Relaxed surfaces of NaClTe2Hf4Si4As2Cu2 (I4/mmm)

Miller indices refer to the conventional cell with roughly a = 3.6 Å, c = 45.9 Å. A slab's termination, or an adsorbate's site, needn't be the most stable one. Unless it was free, the lattice is the bulk crystal's, which may come from another functional.

A (110) slab (10 As, 5 Cl, 10 Cu, 20 Hf, 5 Na, 20 Si and 10 Te atoms), relaxed in r2SCAN+rVV10 with the first 32 atoms held:
80
Lattice="5.1505 0 0 -2.5752 23.1468 0 0 0 26.5886" pbc="T T F"
Cl 0 0 11.363
Na 2.575 0 11.363
Te 2.575 3.325 11.363
Hf 0 4.717 11.363
Hf 2.575 8.915 11.363
As 0 9.863 11.363
As 2.575 13.284 11.363
Hf 0 14.232 11.363
Hf 2.575 18.43 11.363
Te 0 19.822 11.363
Si 1.288 6.799 12.65
Si 3.863 6.799 12.65
Cu -1.288 11.573 12.65
Cu 1.288 11.573 12.65
Si -1.288 16.348 12.65
Si 1.288 16.348 12.65
Na 0 0 13.938
Cl 2.575 0 13.938
Te 0 3.325 13.938
Hf 2.575 4.717 13.938
Hf 0 8.915 13.938
As 2.575 9.863 13.938
As 0 13.284 13.938
Hf 2.575 14.232 13.938
Hf 0 18.43 13.938
Te 2.575 19.822 13.938
Si 1.288 6.799 15.226
Si 3.863 6.799 15.226
Cu -1.288 11.573 15.226
Cu 1.288 11.573 15.226
Si -1.288 16.348 15.226
Si 1.288 16.348 15.226
Si 1.273 6.922 7.688
Si 3.878 6.922 7.688
Si -1.303 16.225 7.688
Si 1.303 16.225 7.688
Cu -1.288 11.573 7.807
Cu 1.288 11.573 7.807
As 2.575 9.661 8.369
As 0 13.486 8.369
Cl 2.575 0 8.567
Te 0 3.562 8.582
Te 2.575 19.585 8.582
Na 0 0 8.713
Hf 2.575 4.833 8.839
Hf 0 18.314 8.839
Hf 0 8.995 8.867
Hf 2.575 14.152 8.867
Si 1.289 6.836 10.126
Si 3.861 6.836 10.126
Si -1.286 16.311 10.126
Si 1.286 16.311 10.126
Cu -1.288 11.573 10.17
Cu 1.288 11.573 10.17
Hf 0 4.749 16.513
Hf 2.575 8.954 16.485
As 0 9.955 16.47
As 2.575 13.192 16.47
Hf 0 14.193 16.485
Hf 2.575 18.398 16.513
Te 2.575 3.253 16.557
Te 0 19.894 16.557
Cl 0 0 16.667
Na 2.575 0 16.721
Si 1.285 6.862 17.77
Si 3.866 6.862 17.77
Si -1.291 16.285 17.77
Si 1.291 16.285 17.77
Cu -1.288 11.573 18.042
Cu 1.288 11.573 18.042
Hf 2.575 4.791 18.831
Hf 0 9.033 18.825
Hf 2.575 14.114 18.825
Hf 0 18.355 18.831
As 2.575 9.795 19.216
As 0 13.351 19.216
Na 0 0 19.336
Cl 2.575 0 19.482
Te 0 3.962 19.648
Te 2.575 19.185 19.648

A (110) slab (10 As, 5 Cl, 10 Cu, 20 Hf, 5 Na, 20 Si and 10 Te atoms), relaxed in r2SCAN+rVV10:
80
Lattice="5.1505 0 0 -2.5752 23.1468 0 0 0 27.8762" pbc="T T F"
Si 1.267 7.026 7.569
Si 3.851 7.06 7.577
Cu -1.013 11.706 7.952
Te 0.005 3.574 8.401
Te 2.574 19.29 8.427
Cl 0.001 22.87 8.445
As 2.555 10.054 8.516
Na 0.001 0.008 8.601
Hf 2.579 4.916 8.64
As 0.048 13.66 8.566
Hf -0.004 9.07 8.804
Hf 2.614 14.24 9.131
Hf -0.001 18.467 9.221
Cu 1.149 11.757 9.81
Si 1.296 6.922 9.994
Si 3.875 6.915 9.997
Cu 3.673 11.638 10.246
Si -1.296 16.374 10.24
Si 1.293 16.365 10.237
Te 2.582 3.381 11.122
Na 2.575 0.1 11.163
Hf 0.009 4.755 11.154
Hf 2.596 9.014 11.256
As 0.019 10.019 11.295
Cl 2.575 22.797 11.256
As 2.544 13.347 11.517
Hf -0.022 14.246 11.485
Hf 2.57 18.448 11.542
Te -0.005 19.934 11.535
Si 1.299 6.83 12.54
Si 3.868 6.83 12.538
Cu -1.279 11.604 12.709
Cu 1.28 11.596 12.658
Si -1.289 16.366 12.803
Si 1.271 16.365 12.798
Te 0.007 3.33 13.737
Hf 2.582 4.712 13.756
Hf 0.01 8.918 13.816
Na 0 0 13.938
Cl 2.575 0 13.938
As 2.583 9.846 13.856
As -0.008 13.3 14.02
Hf 2.566 14.228 14.06
Hf -0.007 18.435 14.12
Te 2.568 19.817 14.139
Si 1.304 6.782 15.078
Si 3.864 6.78 15.073
Cu 3.854 11.543 15.168
Cu 1.296 11.551 15.218
Si -1.293 16.317 15.338
Si 1.276 16.317 15.336
Te 2.58 3.213 16.341
Hf 0.005 4.699 16.334
Hf 2.598 8.901 16.391
As 0.031 9.8 16.36
Cl 0 0.35 16.62
As 2.557 13.128 16.582
Hf -0.021 14.133 16.62
Hf 2.566 18.392 16.722
Na 0 23.046 16.714
Te -0.007 19.766 16.754
Si 1.282 6.782 17.639
Si 3.872 6.773 17.636
Cu -1.098 11.509 17.63
Si -1.3 16.232 17.879
Si 1.279 16.225 17.882
Cu 1.426 11.39 18.066
Hf 2.576 4.679 18.655
Hf -0.039 8.907 18.745
Hf 2.579 14.077 19.072
Hf -0.003 18.23 19.236
As 2.527 9.487 19.311
Na 2.574 23.138 19.275
Cl 2.574 0.277 19.431
Te 0.002 3.857 19.449
As 0.02 13.093 19.36
Te 2.57 19.573 19.475
Cu 3.589 11.441 19.925
Si -1.276 16.086 20.299
Si 1.308 16.121 20.308

A (110) slab (14 As, 7 Cl, 14 Cu, 28 Hf, 7 Na, 28 Si and 14 Te atoms), relaxed in r2SCAN+rVV10:
112
Lattice="5.1505 0 0 -2.5752 23.1468 0 0 0 33.0267" pbc="T T F"
Si 1.263 7.038 7.629
Si 3.838 7.072 7.64
Cu -1.035 11.689 7.985
Cl 2.576 0.053 8.3
Te 2.579 19.244 8.325
Na 0.001 0.029 8.486
Te -0.004 3.606 8.465
As 2.546 10.041 8.573
As 0.06 13.629 8.555
Hf 2.57 4.929 8.708
Hf -0.014 9.079 8.874
Hf 2.626 14.208 9.122
Hf 0.005 18.419 9.137
Cu 1.148 11.754 9.873
Si 1.287 6.937 10.058
Si 3.869 6.929 10.064
Si 1.298 16.343 10.202
Si -1.289 16.352 10.203
Cu 3.689 11.619 10.294
Na 2.576 0.143 11.023
Cl 2.576 22.69 11.119
Te 2.575 3.4 11.184
Hf 0.001 4.772 11.216
Hf 2.588 9.023 11.33
As 0.014 10.01 11.37
Te 0 19.939 11.415
As 2.549 13.337 11.522
Hf -0.015 14.249 11.484
Hf 2.575 18.451 11.455
Si 1.296 6.846 12.609
Si 3.857 6.846 12.608
Cu 1.281 11.609 12.692
Si 1.275 16.392 12.746
Cu -1.284 11.615 12.772
Si -1.282 16.394 12.751
Na 0 0.001 13.803
Cl 2.576 0.19 13.769
Te 0.002 3.345 13.785
Hf 2.577 4.722 13.823
Hf 0.004 8.939 13.912
As 2.577 9.873 13.929
As -0.003 13.331 14.017
Hf 2.572 14.289 14.049
Hf -0.002 18.48 14.036
Te 2.574 19.863 14.018
Si 1.29 6.782 15.142
Si 3.866 6.782 15.141
Cu 1.293 11.59 15.241
Cu 3.856 11.588 15.262
Si -1.292 16.4 15.306
Si 1.286 16.4 15.306
Te 2.577 3.29 16.396
Hf 0.001 4.687 16.407
Cl 0 0 16.513
Na 2.575 0 16.513
Hf 2.58 8.879 16.458
As 0.004 9.849 16.466
As 2.571 13.298 16.561
Hf -0.005 14.268 16.569
Hf 2.574 18.46 16.62
Te -0.001 19.857 16.631
Si 1.289 6.747 17.721
Si 3.867 6.747 17.72
Cu -1.281 11.559 17.765
Cu 1.282 11.556 17.786
Si -1.29 16.365 17.885
Si 1.285 16.365 17.884
Te 0.001 3.283 19.009
Hf 2.577 4.667 18.991
Hf 0.003 8.858 18.978
As 2.579 9.816 19.009
As -0.001 13.274 19.098
Hf 2.571 14.208 19.115
Na 5.15 -0.001 19.223
Hf -0.002 18.425 19.204
Te 2.574 19.801 19.242
Cl 0 22.957 19.258
Si 1.301 6.754 20.28
Si 3.857 6.753 20.275
Cu 1.294 11.538 20.335
Cu 3.859 11.531 20.255
Si -1.281 16.301 20.419
Si 1.279 16.301 20.418
Hf 2.591 8.898 21.543
As 0.026 9.81 21.505
Te 2.576 3.208 21.612
Hf 0.001 4.695 21.572
As 2.561 13.137 21.657
Hf -0.013 14.124 21.697
Hf 2.574 18.375 21.811
Te 0 19.747 21.843
Cl -0.001 0.457 21.908
Na -0.001 23.004 22.004
Cu -1.114 11.528 22.732
Si 1.277 6.804 22.825
Si 3.864 6.794 22.824
Si -1.294 16.218 22.963
Si 1.289 16.21 22.969
Cu 1.427 11.393 23.153
Hf 2.57 4.727 23.89
Hf -0.051 8.939 23.905
Hf 2.59 14.068 24.153
Hf 0.006 18.218 24.319
As 2.516 9.518 24.471
As 0.03 13.106 24.454
Na 2.574 23.118 24.541
Te 2.579 19.541 24.562
Te -0.004 3.903 24.702
Cl -0.001 23.094 24.726
Cu 3.61 11.458 25.042
Si -1.263 16.075 25.386
Si 1.312 16.109 25.398

A (219) slab (14 As, 7 Cl, 14 Cu, 28 Hf, 7 Na, 28 Si and 14 Te atoms), relaxed in r2SCAN+rVV10 with the first 42 atoms held:
112
Lattice="8.1436 0 0 -2.4431 24.2795 0 0 0 25.7578" pbc="T T F"
As 1.629 18.564 10.865
Hf -1.629 23.962 10.865
Cl 5.701 4.671 10.994
Hf 2.443 9.659 11.123
As -0.814 15.057 11.122
Te 3.257 1.255 11.221
Si 0.814 11.89 11.27
Cu 5.701 16.933 11.382
Hf 4.072 19.714 11.356
Si 2.443 21.977 11.493
Na 0 4.917 11.77
Si 3.257 12.136 12.047
Hf 1.629 14.399 12.184
Cu 0 17.179 12.158
Te 4.886 8.578 12.319
Si 4.886 22.223 12.27
Hf 5.701 0.174 12.418
As -1.629 19.056 12.418
Cl 2.443 5.163 12.546
Hf -0.814 10.151 12.675
As 4.072 15.549 12.675
Te 0 1.747 12.774
Si 5.701 12.382 12.823
Cu 2.443 17.425 12.935
Hf 0.814 20.206 12.908
Si -0.814 22.469 13.046
Na 4.886 5.408 13.323
Si 0 12.628 13.6
Hf 6.515 14.89 13.737
Cu 4.886 17.671 13.711
Si 1.629 22.714 13.822
Te 1.629 9.07 13.872
Hf 2.443 0.666 13.97
As 3.257 19.548 13.971
Cl 7.329 5.654 14.099
Hf 4.072 10.643 14.228
As 0.814 16.04 14.227
Te 4.886 2.239 14.326
Si 2.443 12.873 14.376
Cu -0.814 17.917 14.487
Hf 5.701 20.697 14.461
Si 4.072 22.96 14.599
Te 6.65 9.234 6.741
Cl 2.802 23.503 6.686
As 0.206 17.369 7.556
Cu 1.775 15.617 7.669
Hf 3.365 13.125 7.826
Si -1.629 20.787 7.785
Cl 0.437 6.08 7.902
As 5.769 14.05 7.884
Hf 4.877 22.933 7.918
Te 1.613 0.178 8.014
Hf 0.782 8.655 8.348
Si -0.67 11.004 8.409
Cu 4.182 15.865 8.378
Hf 2.362 18.643 8.449
Si 0.827 20.94 8.447
Na 6.872 4.066 8.658
Te 3.478 7.943 8.7
Si 1.68 11.2 8.89
Cu -1.526 16.221 8.862
Hf -0.01 13.512 9.137
As 4.926 18.062 9.068
Si 3.257 21.182 9.181
Hf 1.611 23.42 9.251
Te 6.473 0.798 9.637
Hf 5.783 9.33 9.651
As 2.453 14.594 9.687
Si 4.112 11.458 9.785
Cu 0.765 16.495 9.848
Hf -0.798 19.149 9.764
Si 5.7 21.45 9.979
Na 3.282 5.215 10.104
Si 6.519 11.713 10.574
Cu 3.316 16.766 10.61
Hf 4.906 13.95 10.652
Si 0.016 21.715 10.707
Te -0.047 7.987 10.874
Na 1.611 5.751 15.127
Si 4.866 13.168 15.142
Cu 1.703 18.086 15.222
Hf 3.243 15.458 15.342
Si -1.652 23.202 15.347
As 0.014 20.035 15.492
Hf 7.3 1.119 15.607
Te 6.55 9.599 15.56
Hf 0.82 11.189 15.743
Si -0.867 13.389 15.718
Cl 4.15 5.996 15.934
Hf 2.478 21.112 15.917
As 5.706 16.55 15.983
Cu 3.969 18.322 16.193
Si 0.811 23.335 16.219
Te 1.598 2.499 16.266
Na 6.616 5.38 16.659
Si 1.779 13.599 16.663
Hf 0.093 15.81 16.698
Cu -1.768 18.747 16.713
Hf 4.145 1.507 16.88
Si 3.207 23.558 16.868
Te 3.228 10.294 17.131
Hf 5.733 11.793 17.203
As 4.789 20.502 17.217
Cu 0.612 18.727 17.345
Hf -0.991 21.563 17.337
Si 4.13 13.903 17.351
Cl 0.567 6.678 17.486
As 2.29 17.13 17.53
Si 5.497 23.64 17.58
Na 2.997 7.32 17.838
Si -0.164 13.205 17.939
Te 6.34 2.534 18.116

A (217) slab (14 As, 7 Cl, 14 Cu, 28 Hf, 7 Na, 28 Si and 14 Te atoms), relaxed in r2SCAN+rVV10 with the first 43 atoms held:
112
Lattice="8.1436 0 0 0.8144 23.8384 0 0 0 26.084" pbc="T T F"
Hf 8.144 19.843 11
Cu 7.329 12.796 11.058
Hf 5.701 15.572 11.213
Te 6.515 4.397 11.449
Si 4.886 7.965 11.409
Cl 4.072 0.974 11.454
Si 4.072 17.821 11.498
Te 2.443 21.389 11.458
Hf 3.257 10.214 11.694
Cu 1.629 12.99 11.849
Hf 0.814 5.943 11.907
Na 6.515 1.168 12.244
Si 7.329 8.16 12.2
As 8.144 14.846 12.231
As 5.701 11.329 12.258
Si 6.515 18.016 12.289
Cu 4.072 13.185 12.64
Hf 4.886 20.232 12.582
Hf 2.443 15.961 12.795
Cl 0.814 1.363 13.035
Te 3.257 4.786 13.031
Si 1.629 8.354 12.991
Te 7.329 21.779 13.039
Si 0.814 18.211 13.08
Hf 8.144 10.603 13.276
Cu 6.515 13.38 13.431
Hf 5.701 6.333 13.489
Na 3.257 1.558 13.826
Si 4.072 8.549 13.782
As 2.443 11.719 13.84
As 4.886 15.235 13.812
Si 3.257 18.405 13.87
Cu 0.814 13.575 14.221
Hf 1.629 20.622 14.163
Hf 7.329 16.351 14.376
Cl 5.701 1.753 14.617
Te 8.144 5.176 14.612
Si 6.515 8.744 14.572
Te 4.072 22.168 14.621
Si 5.701 18.6 14.661
Hf 4.886 10.993 14.857
Cu 3.257 13.769 15.012
Hf 2.443 6.722 15.07
Te 5.056 4.385 7.625
Na 1.071 23.479 7.6
Si 8.196 16.765 7.745
Cl 2.696 0.184 8.009
Hf 6.675 18.887 8.055
Te 0.909 20.442 8.106
Cu 6.002 11.782 8.249
Si 3.394 7.581 8.402
Hf 4.038 14.644 8.377
Si 2.445 16.899 8.385
Hf 1.643 9.624 8.723
Cu 8.294 12.156 8.727
As 6.617 14.039 8.763
Na 4.767 1.461 8.935
As 4.059 10.658 8.922
Hf 7.235 5.316 8.952
Si 4.87 17.152 9.015
Si 5.719 7.552 9.119
Cu 2.468 12.554 9.27
Te 1.655 4.31 9.456
Hf 3.22 19.349 9.455
Cl 7.243 0.804 9.577
Hf 0.835 15.051 9.685
Te 5.643 20.956 9.73
Si 8.148 7.705 9.786
Si 7.379 17.349 9.979
Hf 4.088 5.635 10.235
Hf 6.532 9.924 10.179
Cu 4.899 12.652 10.303
Na 1.633 0.967 10.456
Si 2.428 7.799 10.642
Si 1.643 17.575 10.725
As 0.841 10.992 10.758
As 3.257 14.439 10.755
As 7.339 12.11 15.314
As 1.608 15.577 15.34
Si 0.795 8.952 15.36
Si 8.151 18.804 15.434
Na 0.054 1.446 15.507
Hf 6.487 20.914 15.731
Cu 5.667 13.926 15.793
Hf 4.025 16.636 15.967
Si 3.261 9.182 16.117
Te 4.931 5.588 16.215
Si 2.421 18.924 16.239
Hf 1.6 11.479 16.476
Cl 2.407 1.416 16.611
Cu 8.085 14.178 16.591
Te 0.764 22.208 16.639
Hf 7.355 7.154 16.714
Na 4.638 2.543 16.898
Si 5.712 9.385 16.907
Si 4.844 19.02 16.886
As 6.528 15.963 17.095
Hf 3.369 21.246 17.12
As 4.056 12.521 17.207
Hf 0.866 17.008 17.413
Cu 2.269 14.28 17.533
Si 8.137 9.572 17.642
Hf 6.608 11.875 17.736
Si 7.046 19.067 17.757
Te 1.649 6.077 17.892
Cu 4.658 14.762 17.952
Hf 4.073 7.582 18.088
Si 2.402 9.716 18.345
As 0.639 12.952 18.634
As 3.034 16.336 18.645
Te 5.747 21.555 18.586
Cl 6.155 6.935 19.267
